Relaxed structures from a DFT study of an adatom of Ti on free-standing monolayer MoS2 (2H) under 4% biaxial tension

They can include metastable forms and reference structures, such as a clean host or a free molecule. Learned potentials proposed many of the starting structures, and made any amorphous part.

A slab (Mo36S72Ti, charge -2, net moment 2 μB), relaxed in r2SCAN+rVV10:
109
Lattice="19.7951 0 0 -9.8976 17.1431 0 0 0 19" pbc="T T F"
S 0.001 2.196 7.695
S 9.898 1.914 7.849
S -1.684 4.829 7.832
S 1.685 4.829 7.832
S 0.001 7.638 7.847
S 0.001 13.32 7.847
S -1.634 16.179 7.841
S 1.635 16.179 7.841
S 3.344 1.868 7.877
S 6.613 1.912 7.856
S 13.183 1.912 7.856
S 16.452 1.868 7.877
S 4.966 4.769 7.863
S 8.255 4.776 7.864
S 11.541 4.776 7.864
S 14.83 4.769 7.863
S -3.313 7.638 7.858
S 3.314 7.638 7.858
S 6.614 7.631 7.881
S 9.898 7.634 7.892
S 13.182 7.631 7.881
S -4.951 10.47 7.881
S -1.65 10.473 7.856
S 1.652 10.473 7.856
S 4.953 10.47 7.881
S 8.271 10.494 7.932
S 11.525 10.494 7.932
S -6.599 13.313 7.949
S -3.292 13.316 7.866
S 3.293 13.316 7.866
S 6.6 13.313 7.949
S -8.124 16.089 7.941
S 8.125 16.089 7.941
S -4.913 16.173 7.896
S 4.914 16.173 7.896
S 9.898 13.374 8.056
Mo 0.001 0.145 8.89
Mo 1.706 2.927 9.321
Mo 18.09 2.927 9.321
Mo 6.648 -0.001 9.369
Mo 9.898 -0.002 9.355
Mo 13.148 -0.001 9.369
Mo 4.969 2.862 9.378
Mo 8.256 2.864 9.369
Mo 11.54 2.864 9.369
Mo 14.827 2.862 9.378
Mo -3.314 5.742 9.368
Mo 0.001 5.74 9.353
Mo 3.315 5.742 9.368
Mo 6.607 5.719 9.382
Mo 9.898 5.717 9.388
Mo 13.19 5.719 9.382
Mo -4.947 8.568 9.388
Mo -1.649 8.574 9.369
Mo 1.65 8.574 9.369
Mo 4.948 8.568 9.388
Mo 8.251 8.569 9.416
Mo 11.545 8.569 9.416
Mo -6.575 11.394 9.426
Mo -3.285 11.416 9.383
Mo 0.001 11.421 9.367
Mo 3.286 11.416 9.383
Mo 6.576 11.394 9.426
Mo -4.897 14.26 9.413
Mo -1.635 14.275 9.365
Mo 1.636 14.275 9.366
Mo 4.898 14.26 9.413
Mo 9.898 11.426 9.488
Mo -6.508 17.117 9.455
Mo 6.509 17.118 9.455
Mo -8.166 14.247 9.559
Mo 8.168 14.247 9.559
S 0 1.891 10.693
S 3.315 1.931 10.884
S 6.622 1.91 10.885
S 9.898 1.903 10.876
S 13.174 1.91 10.885
S 16.481 1.931 10.884
S -1.659 4.791 10.862
S 1.66 4.791 10.862
S 4.956 4.77 10.887
S 8.251 4.759 10.893
S 11.545 4.759 10.893
S 14.84 4.77 10.887
S -3.294 7.625 10.893
S 0.001 7.622 10.879
S 3.295 7.625 10.893
S 6.592 7.608 10.909
S 9.898 7.603 10.921
S 13.204 7.608 10.909
S -4.913 10.448 10.915
S 4.914 10.448 10.915
S -1.636 10.467 10.889
S 1.637 10.467 10.889
S -3.248 13.312 10.905
S 0.001 13.323 10.881
S 3.249 13.312 10.905
S -4.815 16.183 10.913
S -1.617 16.184 10.878
S 1.618 16.184 10.878
S 4.816 16.183 10.914
S 8.229 10.447 10.957
S 11.568 10.447 10.957
S -6.488 13.237 10.964
S 6.49 13.237 10.964
S 9.898 13.321 11.038
Ti 9.898 16.678 11.115
S -7.735 15.947 11.305
S 7.736 15.947 11.305

A slab (Mo36S72Ti, charge -2, net moment 4 μB), relaxed in r2SCAN+rVV10:
109
Lattice="19.7951 0 0 -9.8976 17.1431 0 0 0 19" pbc="T T F"
S 3.325 1.919 7.551
S 6.62 1.909 7.559
S 9.914 1.912 7.582
S 13.21 1.915 7.627
S -0.025 2.043 7.568
S -1.678 4.781 7.621
S 1.654 4.824 7.556
S 4.964 4.778 7.559
S 8.264 4.771 7.577
S 11.558 4.768 7.606
S 14.847 4.752 7.637
S -3.309 7.621 7.611
S -0.012 7.632 7.585
S 3.303 7.641 7.565
S 6.613 7.629 7.582
S 9.908 7.624 7.606
S 13.197 7.618 7.618
S -4.952 10.466 7.611
S -1.655 10.473 7.589
S 1.646 10.481 7.578
S 4.949 10.48 7.587
S 8.264 10.482 7.627
S 11.54 10.48 7.637
S -6.596 13.298 7.621
S -3.293 13.316 7.585
S 0.002 13.327 7.578
S 3.303 13.335 7.602
S -8.14 16.099 7.568
S -4.892 16.163 7.556
S -1.628 16.183 7.565
S 1.653 16.188 7.586
S 16.488 1.861 7.708
S 6.618 13.346 7.68
S 9.856 13.348 7.708
S 4.97 16.2 7.68
S 8.294 16.216 7.884
Mo 0.261 0.151 9.003
Mo 9.897 -0.001 9.09
Mo 13.157 0 9.132
Mo 1.691 2.934 9.06
Mo 4.969 2.869 9.066
Mo 8.256 2.861 9.084
Mo 11.543 2.862 9.118
Mo -3.305 5.736 9.14
Mo 0.002 5.742 9.104
Mo 3.313 5.741 9.074
Mo 6.606 5.718 9.084
Mo 9.899 5.715 9.11
Mo 13.194 5.718 9.134
Mo -4.947 8.572 9.129
Mo -1.65 8.579 9.111
Mo 1.649 8.579 9.089
Mo 4.948 8.57 9.09
Mo 8.251 8.565 9.118
Mo 11.549 8.567 9.134
Mo -6.582 11.412 9.14
Mo -3.293 11.423 9.111
Mo -0.003 11.427 9.096
Mo 3.288 11.42 9.102
Mo 6.58 11.394 9.132
Mo -4.924 14.273 9.104
Mo -1.643 14.281 9.089
Mo 1.638 14.28 9.102
Mo -6.511 17.139 9.06
Mo -3.269 17.141 9.073
Mo -1.677 2.915 9.161
Mo 14.833 2.865 9.174
Mo 9.898 11.413 9.174
Mo -8.211 14.232 9.161
Mo 4.912 14.264 9.16
Mo 8.204 14.228 9.286
Mo 6.527 17.133 9.286
S 3.329 1.921 10.568
S 6.606 1.908 10.586
S 9.884 1.903 10.609
S 0.045 2.014 10.641
S 1.682 4.806 10.596
S 4.956 4.766 10.586
S 8.242 4.758 10.606
S 11.535 4.763 10.634
S -3.293 7.64 10.643
S 0.01 7.637 10.616
S 3.303 7.626 10.599
S 6.591 7.608 10.609
S 9.893 7.607 10.634
S 13.198 7.619 10.646
S 4.921 10.445 10.621
S -4.927 10.47 10.643
S -1.641 10.481 10.621
S 1.641 10.471 10.609
S -3.278 13.333 10.616
S -0.008 13.328 10.609
S 3.252 13.306 10.637
S -8.13 16.174 10.641
S -4.895 16.196 10.595
S -1.642 16.19 10.599
S 1.609 16.181 10.621
S 13.161 1.908 10.653
S 16.475 1.945 10.717
S -1.644 4.821 10.65
S 14.836 4.785 10.661
S 8.233 10.443 10.653
S 11.563 10.455 10.661
S 6.506 13.219 10.689
S -6.544 13.308 10.65
S 9.922 13.294 10.717
S 4.804 16.167 10.689
S 7.692 15.869 11.138
Ti 9.61 16.976 11.449

A slab (Mo36S72Ti, charge -2, net moment 6 μB), relaxed in r2SCAN+rVV10:
109
Lattice="19.7951 0 0 -9.8976 17.1431 0 0 0 19" pbc="T T F"
S 3.317 1.895 7.421
S 6.604 1.895 7.401
S 9.892 1.895 7.401
S 13.178 1.895 7.421
S 1.651 4.782 7.421
S 4.951 4.763 7.399
S 8.248 4.759 7.39
S 11.544 4.763 7.399
S 14.844 4.782 7.421
S -3.295 7.614 7.427
S -0.004 7.614 7.427
S 3.294 7.628 7.401
S 6.597 7.619 7.39
S 9.899 7.619 7.39
S 13.201 7.628 7.401
S -4.943 10.479 7.411
S -1.65 10.475 7.417
S 1.643 10.479 7.411
S 4.938 10.474 7.401
S 8.248 10.472 7.399
S 11.557 10.475 7.401
S -6.6 13.339 7.428
S -3.299 13.333 7.417
S 0 13.333 7.417
S 3.301 13.338 7.428
S 6.582 13.32 7.421
S 9.914 13.32 7.421
S -4.955 16.188 7.428
S -1.65 16.182 7.411
S 1.656 16.188 7.428
S 0.001 1.905 7.536
S 16.493 1.903 7.536
S -1.65 4.736 7.488
S -8.27 16.202 7.488
S 4.971 16.202 7.489
S 8.249 16.186 7.535
Mo 1.727 2.902 8.938
Mo 4.971 2.859 8.92
Mo 8.248 2.856 8.909
Mo 11.525 2.859 8.92
Mo 14.769 2.903 8.937
Mo 3.312 5.732 8.92
Mo 6.604 5.716 8.904
Mo 9.892 5.716 8.904
Mo 13.183 5.732 8.92
Mo -4.95 8.579 8.926
Mo -1.65 8.579 8.937
Mo 1.65 8.579 8.926
Mo 4.949 8.57 8.909
Mo 8.248 8.564 8.904
Mo 11.547 8.571 8.909
Mo -6.592 11.423 8.926
Mo -3.297 11.429 8.929
Mo -0.002 11.429 8.93
Mo 3.293 11.423 8.926
Mo 6.589 11.407 8.92
Mo 9.906 11.407 8.92
Mo 8.247 14.194 8.938
Mo -4.942 14.281 8.937
Mo -1.65 14.283 8.93
Mo 1.642 14.281 8.937
Mo -3.292 17.139 8.926
Mo -0.007 17.138 8.926
Mo 3.318 0.004 8.96
Mo 13.177 0.004 8.96
Mo -1.651 2.863 9.042
Mo 0.014 5.728 8.959
Mo 16.481 5.728 8.959
Mo 4.945 14.265 8.959
Mo 11.551 14.265 8.959
Mo -9.893 17.138 9.043
Mo 6.595 17.137 9.044
S 6.615 1.907 10.432
S 9.881 1.907 10.432
S 4.968 4.772 10.425
S 8.248 4.765 10.419
S 11.528 4.772 10.425
S 3.31 7.631 10.432
S 6.602 7.616 10.419
S 9.894 7.616 10.419
S 13.185 7.631 10.432
S -4.947 10.476 10.442
S -1.65 10.482 10.447
S 1.648 10.476 10.442
S 4.943 10.459 10.432
S 8.248 10.453 10.425
S 11.552 10.459 10.432
S -3.294 13.329 10.447
S -0.006 13.329 10.447
S -1.65 16.188 10.442
S 3.358 1.922 10.457
S 13.139 1.922 10.457
S -1.65 4.812 10.492
S 1.694 4.803 10.458
S 14.802 4.804 10.458
S -3.307 7.64 10.453
S 0.007 7.64 10.453
S -6.584 13.315 10.453
S 3.284 13.315 10.453
S 6.584 13.272 10.458
S 9.911 13.272 10.458
S -8.203 16.164 10.493
S -4.926 16.185 10.453
S 1.627 16.185 10.453
S 4.904 16.163 10.493
S 0.13 1.981 10.603
S 16.365 1.98 10.604
S 8.249 16.036 10.605
Ti 18.146 0.95 11.61

A slab (Mo36S72Ti, charge +1, net moment 1 μB), relaxed in HSE06:
109
Lattice="19.6581 0 0 -9.829 17.0244 0 0 0 19" pbc="T T F"
S 3.28 1.906 7.375
S 6.555 1.894 7.37
S 9.826 1.894 7.37
S 13.102 1.905 7.375
S 0.019 1.973 7.354
S 16.363 1.973 7.354
S 1.656 4.744 7.38
S 4.919 4.739 7.376
S 8.191 4.736 7.375
S 11.462 4.739 7.377
S 14.726 4.744 7.381
S -1.638 4.756 7.374
S -3.28 7.573 7.38
S 0.003 7.573 7.38
S 3.28 7.574 7.383
S 6.555 7.574 7.388
S 9.826 7.574 7.388
S 13.102 7.574 7.383
S -4.914 10.401 7.388
S -1.638 10.4 7.381
S 1.638 10.402 7.388
S 4.918 10.41 7.405
S 8.191 10.415 7.418
S 11.464 10.41 7.406
S -6.553 13.228 7.405
S -3.274 13.232 7.38
S -0.003 13.232 7.38
S 3.277 13.228 7.405
S -8.147 16.01 7.365
S 4.871 16.011 7.366
S -4.898 16.067 7.37
S -1.638 16.073 7.371
S 1.621 16.067 7.37
S 6.611 13.277 7.527
S 9.77 13.276 7.527
S 8.192 16.028 7.572
Mo 0.089 0.097 8.808
Mo 16.294 0.096 8.808
Mo 3.298 -0.002 8.868
Mo 6.559 -0.001 8.879
Mo 9.823 -0.002 8.879
Mo 4.923 2.844 8.881
Mo 8.191 2.84 8.879
Mo 11.459 2.844 8.881
Mo -1.638 2.873 8.876
Mo 1.66 2.865 8.897
Mo 14.722 2.864 8.898
Mo -3.283 5.685 8.887
Mo 0.006 5.685 8.887
Mo 3.285 5.686 8.891
Mo 6.555 5.677 8.888
Mo 9.826 5.677 8.888
Mo 13.097 5.686 8.891
Mo -4.914 8.512 8.894
Mo -1.638 8.512 8.89
Mo 1.637 8.512 8.894
Mo 4.912 8.508 8.899
Mo 8.191 8.507 8.906
Mo 11.47 8.508 8.9
Mo -6.54 11.34 8.908
Mo -3.272 11.344 8.892
Mo -0.004 11.344 8.892
Mo 3.263 11.341 8.908
Mo 6.541 11.325 8.94
Mo 9.84 11.325 8.941
Mo -8.159 14.167 8.944
Mo -4.9 14.181 8.893
Mo -1.638 14.183 8.885
Mo 1.624 14.181 8.893
Mo 4.883 14.167 8.944
Mo 3.255 17.022 8.868
Mo 8.191 14.178 9.173
S -0.004 1.911 10.426
S 3.3 1.89 10.383
S 6.558 1.893 10.386
S 9.823 1.892 10.386
S 13.082 1.89 10.383
S 16.387 1.91 10.426
S -1.638 4.746 10.389
S 4.922 4.73 10.395
S 8.191 4.726 10.394
S 11.459 4.73 10.395
S 1.652 4.751 10.399
S 14.729 4.751 10.399
S -3.276 7.568 10.4
S 0 7.568 10.4
S 3.275 7.567 10.404
S 6.551 7.556 10.406
S 9.83 7.556 10.406
S 13.106 7.567 10.405
S -4.9 10.395 10.408
S -1.638 10.399 10.401
S 1.624 10.395 10.408
S 4.889 10.376 10.424
S 8.19 10.372 10.44
S 11.492 10.376 10.424
S -6.508 13.228 10.425
S -3.265 13.238 10.399
S -0.011 13.238 10.399
S 3.232 13.228 10.425
S -8.184 16.111 10.376
S -4.905 16.083 10.389
S -1.638 16.079 10.389
S 1.628 16.083 10.389
S 4.907 16.111 10.376
S 6.442 13.152 10.483
S 9.939 13.152 10.483
Ti 18.021 0.065 10.818
S 8.19 15.127 11.646

A slab (Mo36S72Ti, charge +2, net moment 2 μB), relaxed in rev-vdW-DF2:
109
Lattice="19.7809 0 0 -9.8905 17.1308 0 0 0 19" pbc="T T F"
S 6.599 1.91 7.241
S 9.891 1.908 7.234
S 13.183 1.911 7.242
S 1.657 4.758 7.249
S 4.953 4.759 7.241
S 8.245 4.76 7.232
S 11.536 4.76 7.233
S 14.827 4.76 7.242
S -3.302 7.613 7.235
S -0.001 7.608 7.237
S 3.301 7.613 7.234
S 6.597 7.611 7.233
S 9.89 7.61 7.232
S 13.182 7.612 7.233
S -4.949 10.466 7.235
S -1.651 10.468 7.233
S 1.65 10.468 7.233
S 4.948 10.466 7.235
S 8.244 10.461 7.241
S 11.535 10.461 7.241
S -3.302 13.328 7.238
S 0 13.327 7.233
S 3.301 13.328 7.238
S 6.598 13.317 7.25
S -1.647 16.184 7.236
S 1.648 16.184 7.236
S 0 1.925 7.266
S 3.31 1.91 7.254
S 16.472 1.911 7.255
S -1.659 4.757 7.25
S -6.599 13.317 7.25
S 9.89 13.309 7.254
S -8.224 16.168 7.266
S -4.942 16.188 7.251
S 4.942 16.188 7.252
S 8.224 16.169 7.267
Mo 0 0 8.762
Mo 3.32 0.017 8.796
Mo 6.604 0.007 8.773
Mo 9.891 0.006 8.766
Mo 13.177 0.007 8.774
Mo 16.461 0.018 8.796
Mo 1.675 2.867 8.794
Mo 4.96 2.864 8.781
Mo 8.248 2.861 8.767
Mo 11.533 2.861 8.768
Mo 14.821 2.864 8.783
Mo 18.106 2.867 8.796
Mo -0.001 5.71 8.774
Mo 3.307 5.716 8.771
Mo 6.601 5.712 8.766
Mo 9.89 5.71 8.764
Mo 13.179 5.713 8.767
Mo 16.473 5.717 8.772
Mo -1.652 8.565 8.764
Mo 1.65 8.565 8.764
Mo 4.949 8.563 8.764
Mo 8.243 8.557 8.766
Mo 11.536 8.558 8.767
Mo 14.83 8.563 8.765
Mo -3.3 11.419 8.764
Mo -0.001 11.421 8.762
Mo 3.298 11.419 8.764
Mo 6.593 11.408 8.772
Mo 9.89 11.403 8.781
Mo 13.187 11.408 8.772
Mo 8.245 14.246 8.795
Mo 11.535 14.246 8.795
Mo -4.946 14.276 8.775
Mo -1.648 14.279 8.765
Mo 1.648 14.279 8.765
Mo 4.946 14.277 8.775
S 0.001 1.915 10.3
S 3.328 1.922 10.318
S 6.613 1.91 10.304
S 9.89 1.908 10.298
S 13.168 1.911 10.304
S 16.454 1.922 10.319
S -1.664 4.783 10.306
S 1.663 4.782 10.305
S 4.96 4.773 10.303
S 8.247 4.762 10.297
S 11.532 4.763 10.298
S 14.82 4.773 10.304
S -3.303 7.622 10.297
S -0.001 7.619 10.296
S 3.301 7.621 10.296
S 6.596 7.612 10.296
S 9.889 7.607 10.297
S 13.183 7.613 10.297
S 8.237 10.448 10.303
S 11.542 10.449 10.303
S -4.942 10.461 10.297
S -1.649 10.469 10.292
S 1.647 10.469 10.292
S 4.94 10.461 10.297
S -6.581 13.3 10.306
S -3.293 13.322 10.297
S 0 13.324 10.293
S 3.292 13.322 10.297
S 6.58 13.299 10.306
S 9.89 13.288 10.318
S -8.234 16.173 10.3
S -4.918 16.18 10.307
S -1.639 16.18 10.298
S 1.639 16.18 10.298
S 4.918 16.18 10.307
S 8.233 16.172 10.299
Ti -0.001 0.001 11.768

A slab (Mo36S72Ti, charge +1, net moment 3 μB), relaxed in rev-vdW-DF2:
109
Lattice="19.7809 0 0 -9.8905 17.1308 0 0 0 19" pbc="T T F"
S 9.89 1.907 7.248
S 8.244 4.76 7.248
S 11.537 4.759 7.247
S -3.299 7.615 7.25
S 6.597 7.611 7.249
S 9.89 7.611 7.248
S 13.184 7.611 7.249
S -4.945 10.465 7.249
S -1.649 10.468 7.247
S 1.649 10.468 7.248
S 4.945 10.465 7.25
S 0 13.324 7.247
S -1.646 16.18 7.249
S 1.645 16.18 7.249
S 0 1.907 7.308
S 3.311 1.912 7.267
S 6.598 1.907 7.257
S 13.182 1.907 7.257
S 16.47 1.911 7.267
S -1.655 4.76 7.267
S 1.656 4.76 7.267
S 4.951 4.761 7.258
S 14.83 4.76 7.257
S 0 7.611 7.255
S 3.3 7.615 7.25
S 8.243 10.462 7.257
S 11.538 10.462 7.257
S -6.595 13.316 7.265
S -3.299 13.324 7.253
S 3.299 13.324 7.254
S 6.595 13.316 7.266
S 9.89 13.307 7.266
S -8.239 16.177 7.307
S -4.94 16.184 7.266
S 4.939 16.183 7.266
S 8.238 16.176 7.307
Mo -0.001 -0.001 8.831
Mo 3.332 0.027 8.807
Mo 6.608 0.001 8.785
Mo 9.89 0.002 8.777
Mo 13.173 0.001 8.785
Mo 16.449 0.026 8.807
Mo 1.689 2.871 8.808
Mo 4.959 2.863 8.795
Mo 8.248 2.86 8.78
Mo 11.533 2.86 8.78
Mo 14.822 2.862 8.794
Mo 18.092 2.871 8.808
Mo 0 5.714 8.792
Mo 3.305 5.721 8.787
Mo 6.601 5.712 8.781
Mo 9.89 5.71 8.777
Mo 13.18 5.712 8.78
Mo 16.476 5.721 8.786
Mo -1.65 8.567 8.779
Mo 1.65 8.567 8.779
Mo 4.948 8.564 8.779
Mo 8.244 8.558 8.78
Mo 11.537 8.557 8.78
Mo 14.833 8.563 8.778
Mo -3.296 11.417 8.778
Mo 0 11.42 8.776
Mo 3.296 11.417 8.779
Mo 6.588 11.407 8.786
Mo 9.891 11.405 8.794
Mo 13.193 11.407 8.785
Mo 8.247 14.231 8.807
Mo 11.533 14.232 8.807
Mo -4.941 14.273 8.79
Mo -1.645 14.276 8.778
Mo 1.645 14.276 8.778
Mo 4.941 14.273 8.79
S 0 1.948 10.337
S 3.331 1.922 10.335
S 6.613 1.907 10.314
S 9.891 1.905 10.308
S 13.168 1.907 10.314
S 16.451 1.921 10.335
S -1.663 4.785 10.32
S 1.663 4.785 10.32
S 4.959 4.772 10.315
S 8.247 4.761 10.309
S 11.534 4.761 10.309
S 14.822 4.772 10.314
S -3.301 7.623 10.31
S 0 7.623 10.31
S 3.301 7.623 10.311
S 6.596 7.612 10.309
S 9.891 7.607 10.309
S 13.185 7.612 10.308
S 8.236 10.45 10.314
S 11.545 10.45 10.314
S -4.939 10.46 10.31
S -1.647 10.469 10.306
S 1.647 10.469 10.307
S 4.939 10.46 10.311
S -6.578 13.297 10.318
S -3.288 13.319 10.309
S 0 13.322 10.306
S 3.288 13.319 10.309
S 6.577 13.297 10.32
S 9.891 13.285 10.334
S -8.203 16.156 10.336
S -4.914 16.178 10.319
S -1.638 16.177 10.309
S 1.638 16.177 10.309
S 4.914 16.178 10.319
S 8.203 16.156 10.334
Ti -9.889 17.129 11.753

A slab (Mo36S72Ti), relaxed in rev-vdW-DF2:
109
Lattice="19.7809 0 0 -9.8905 17.1308 0 0 0 19" pbc="T T F"
S 3.296 1.914 7.344
S 6.595 1.905 7.341
S 9.889 1.906 7.341
S 13.187 1.914 7.343
S 0.011 1.974 7.316
S 16.473 1.974 7.316
S -1.648 4.783 7.338
S 1.663 4.768 7.348
S 4.95 4.767 7.346
S 8.242 4.766 7.345
S 11.534 4.767 7.345
S 14.821 4.768 7.347
S -3.3 7.619 7.345
S 0.003 7.619 7.345
S 3.301 7.621 7.35
S 13.183 7.621 7.35
S -1.649 10.466 7.346
S -3.295 13.317 7.346
S -0.003 13.317 7.345
S -8.203 16.114 7.331
S 4.905 16.114 7.33
S -4.932 16.169 7.34
S -1.649 16.175 7.34
S 1.634 16.169 7.34
S 6.597 7.623 7.356
S 9.887 7.623 7.356
S -4.946 10.468 7.353
S 1.649 10.468 7.353
S 4.951 10.48 7.372
S 8.242 10.486 7.384
S 11.533 10.48 7.372
S -6.594 13.313 7.369
S 3.296 13.313 7.368
S 6.657 13.372 7.491
S 9.827 13.372 7.492
S 8.242 16.126 7.498
Mo 0.072 0.081 8.794
Mo 16.412 0.081 8.793
Mo 6.598 -0.001 8.869
Mo 9.886 -0.001 8.869
Mo -1.649 2.888 8.861
Mo 1.662 2.874 8.884
Mo 4.95 2.86 8.871
Mo 8.242 2.858 8.869
Mo 11.534 2.86 8.87
Mo 14.822 2.874 8.883
Mo -3.302 5.718 8.872
Mo 0.005 5.718 8.873
Mo 3.303 5.719 8.878
Mo 6.596 5.713 8.877
Mo 9.888 5.713 8.877
Mo 13.18 5.719 8.878
Mo -4.945 8.565 8.879
Mo -1.649 8.565 8.875
Mo 1.648 8.565 8.879
Mo 4.943 8.564 8.886
Mo 8.242 8.566 8.894
Mo 11.541 8.564 8.886
Mo -6.581 11.414 8.894
Mo -3.293 11.416 8.878
Mo -0.005 11.416 8.878
Mo 3.284 11.414 8.893
Mo 6.584 11.404 8.925
Mo 9.9 11.403 8.926
Mo -8.208 14.262 8.927
Mo -4.932 14.27 8.881
Mo -1.649 14.272 8.872
Mo 1.635 14.27 8.88
Mo 4.91 14.261 8.926
Mo -6.579 17.128 8.858
Mo 3.281 17.128 8.857
Mo 8.242 14.302 9.158
S -0.012 1.919 10.431
S 3.313 1.9 10.394
S 6.597 1.904 10.396
S 9.887 1.904 10.396
S 13.171 1.9 10.393
S 16.496 1.918 10.43
S -1.649 4.774 10.397
S 1.659 4.776 10.405
S 4.95 4.76 10.404
S 8.242 4.757 10.403
S 11.533 4.76 10.404
S 14.825 4.775 10.404
S -3.297 7.615 10.405
S -0.001 7.615 10.405
S 3.296 7.615 10.41
S 6.592 7.608 10.414
S 9.892 7.607 10.413
S 13.188 7.615 10.41
S 4.921 10.447 10.43
S 8.242 10.447 10.447
S 11.562 10.447 10.43
S -4.932 10.461 10.414
S -1.649 10.464 10.407
S 1.635 10.462 10.414
S -6.55 13.312 10.433
S -3.286 13.32 10.407
S -0.011 13.32 10.406
S 3.253 13.312 10.432
S -8.246 16.205 10.386
S -4.939 16.182 10.399
S -1.649 16.178 10.399
S 1.642 16.182 10.399
S 4.948 16.205 10.385
S 6.484 13.25 10.487
S 9.999 13.25 10.487
Ti 18.132 0.057 10.814
S 8.241 15.217 11.684
